Relaxed structures: P63/mmc Hf(10-11) on Pm-3m ZrRu(110)

5 cells of Hf(10-11) on 6 of ZrRu(110), with [1-543] along [2-21]; the film is strained by +0.2% and −1.6% in the plane and +0.6% along its normal. The learned potential PET-MAD placed the film on the substrate, for up to three pairs of terminations. DFT then relaxed up to 6 Å on each side of the interface, with the rest of the substrate held and the rest of the film rigid, and the same atoms of each slab alone.

The interface (Hf50Ru30Zr30), relaxed in r2SCAN+rVV10:
110
Lattice="3.2541 9.204 0 -9.7623 0 0 0 0 35.84" pbc="T T F"
Zr -9.756 0 7.115
Zr -6.502 0 7.115
Zr -3.248 0 7.115
Zr -6.502 4.602 7.115
Zr -3.248 4.602 7.115
Zr 0.007 4.602 7.115
Ru -8.128 2.298 7.364
Ru -4.874 2.298 7.364
Ru -1.62 2.298 7.364
Ru -4.874 6.9 7.364
Ru -1.62 6.9 7.364
Ru 1.634 6.9 7.364
Zr -6.502 2.301 9.431
Zr -3.248 2.301 9.431
Zr 0.006 2.301 9.431
Zr -6.502 6.904 9.431
Zr -3.248 6.904 9.431
Zr 0.006 6.904 9.431
Ru -4.882 4.6 9.451
Ru -1.628 4.6 9.451
Ru 1.627 4.6 9.451
Ru -4.882 9.202 9.451
Ru -1.628 9.202 9.451
Ru 1.626 9.202 9.451
Zr -6.508 0 11.77
Zr -3.254 0 11.77
Zr 0 0 11.77
Ru -8.135 2.301 11.77
Ru -4.881 2.301 11.77
Ru -1.627 2.301 11.77
Zr -6.508 4.602 11.77
Zr -3.254 4.602 11.77
Zr 0 4.602 11.77
Ru -4.881 6.903 11.77
Ru -1.627 6.903 11.77
Ru 1.627 6.903 11.77
Zr -3.264 2.312 14.033
Zr -0.003 2.288 14.046
Ru 1.641 9.195 14.036
Ru -4.877 0.031 14.064
Zr -6.511 2.294 14.086
Ru -4.922 4.611 14.057
Ru -1.634 4.609 14.053
Ru 1.607 4.609 14.07
Zr -6.515 6.885 14.077
Zr -3.258 6.917 14.081
Zr 0.004 6.913 14.086
Ru -4.864 9.17 14.07
Ru -8.204 2.264 16.225
Zr -3.179 0.189 16.334
Ru -1.609 2.317 16.298
Zr -3.365 4.559 16.303
Ru -1.525 6.933 16.303
Zr -6.394 9.105 16.328
Ru -4.984 2.317 16.438
Zr -0.135 4.523 16.401
Zr -6.695 4.626 16.411
Ru -4.864 6.84 16.443
Ru 1.543 6.958 16.41
Zr -3.124 9.167 16.465
Hf -2.728 6.489 18.603
Hf -7.765 2.662 18.73
Hf -0.765 0.968 18.779
Hf -6.847 6.99 18.777
Hf -0.033 8.025 18.848
Hf -5.035 4.535 18.919
Hf -4.956 1.409 19.009
Hf -2.317 3.356 18.96
Hf -4.497 8.884 19.18
Hf 0.29 5.165 19.256
Hf -2.709 0.927 21.134
Hf -7.171 4.651 21.148
Hf -2.011 8.308 21.149
Hf -0.086 2.786 21.155
Hf -4.657 6.488 21.186
Hf -7.005 1.592 21.549
Hf -1.864 5.272 21.473
Hf -6.442 8.939 21.542
Hf -4.405 3.417 21.583
Hf 0.825 7.101 21.555
Hf -4.729 1.085 23.58
Hf -2.126 2.926 23.58
Hf 0.477 4.767 23.58
Hf -6.682 6.607 23.58
Hf -4.079 8.448 23.58
Hf -9.085 1.723 23.986
Hf -6.482 3.564 23.986
Hf -3.879 5.404 23.986
Hf -1.275 7.245 23.986
Hf 1.328 9.086 23.986
Hf -6.762 1.195 26.006
Hf -4.159 3.036 26.006
Hf -1.556 4.877 26.006
Hf 1.048 6.717 26.006
Hf -6.111 8.558 26.006
Hf -3.952 -0.001 26.487
Hf -1.349 1.84 26.487
Hf 1.254 3.681 26.487
Hf -5.905 5.522 26.487
Hf -3.302 7.362 26.487
Hf -8.741 1.234 28.378
Hf -6.138 3.074 28.378
Hf -3.535 4.915 28.378
Hf -0.932 6.756 28.378
Hf 1.672 8.597 28.378
Hf -5.969 0.084 28.753
Hf -3.366 1.925 28.753
Hf -0.763 3.765 28.753
Hf 1.841 5.606 28.753
Hf -5.318 7.447 28.753

The strained slab of P63/mmc Hf(10-11) alone (Hf50), relaxed in r2SCAN+rVV10:
50
Lattice="3.2541 9.204 0 -9.7623 0 0 0 0 23.04" pbc="T T F"
Hf -0.663 0.758 6.526
Hf -7.822 2.599 6.526
Hf -5.219 4.44 6.526
Hf -2.616 6.28 6.526
Hf -0.012 8.121 6.526
Hf -5.05 1.439 6.927
Hf -2.447 3.28 6.927
Hf 0.156 5.121 6.927
Hf -7.003 6.962 6.927
Hf -4.399 8.803 6.927
Hf -2.683 0.854 8.859
Hf -0.08 2.695 8.859
Hf -7.239 4.535 8.859
Hf -4.636 6.376 8.859
Hf -2.032 8.217 8.859
Hf -7.05 1.506 9.275
Hf -4.447 3.347 9.275
Hf -1.843 5.188 9.275
Hf 0.76 7.029 9.275
Hf -6.399 8.869 9.275
Hf -4.757 1.024 11.316
Hf -2.154 2.865 11.316
Hf 0.449 4.706 11.316
Hf -6.71 6.547 11.316
Hf -4.106 8.388 11.316
Hf -9.113 1.662 11.721
Hf -6.51 3.503 11.721
Hf -3.906 5.344 11.721
Hf -1.303 7.185 11.721
Hf 1.3 9.025 11.721
Hf -6.79 1.134 13.741
Hf -4.187 2.975 13.741
Hf -1.583 4.816 13.741
Hf 1.02 6.657 13.741
Hf -6.139 8.498 13.741
Hf -1.377 1.779 14.223
Hf 1.226 3.62 14.223
Hf -5.933 5.461 14.223
Hf -3.329 7.302 14.223
Hf -0.726 9.143 14.223
Hf -8.769 1.173 16.113
Hf -6.166 3.014 16.113
Hf -3.563 4.855 16.113
Hf -0.959 6.696 16.113
Hf 1.644 8.536 16.113
Hf -5.997 0.023 16.489
Hf -3.394 1.864 16.489
Hf -0.79 3.705 16.489
Hf 1.813 5.545 16.489
Hf -5.346 7.386 16.489
